Relaxed crystal structures

Mg4Cd2N (I41/amd), relaxed in r2SCAN:
{"group": "I4_1/amd", "origin": 2, "cell": {"a": 4.297, "c": 26.815}, "sites": [["Mg", "8e", 0, 0.25, 0.1245], ["Mg", "8e", 0, 0.25, 0.7954], ["Cd", "8e", 0, 0.25, 0.2876], ["N", "4a", 0, 0.75, 0.125]]}

Mg4Sn2N (I41/amd), relaxed in r2SCAN:
{"group": "I4_1/amd", "origin": 2, "cell": {"a": 4.35, "c": 27.557}, "sites": [["Mg", "8e", 0, 0.25, 0.1242], ["Mg", "8e", 0, 0.25, 0.7969], ["Sn", "8e", 0, 0.25, 0.2916], ["N", "4a", 0, 0.75, 0.125]]}
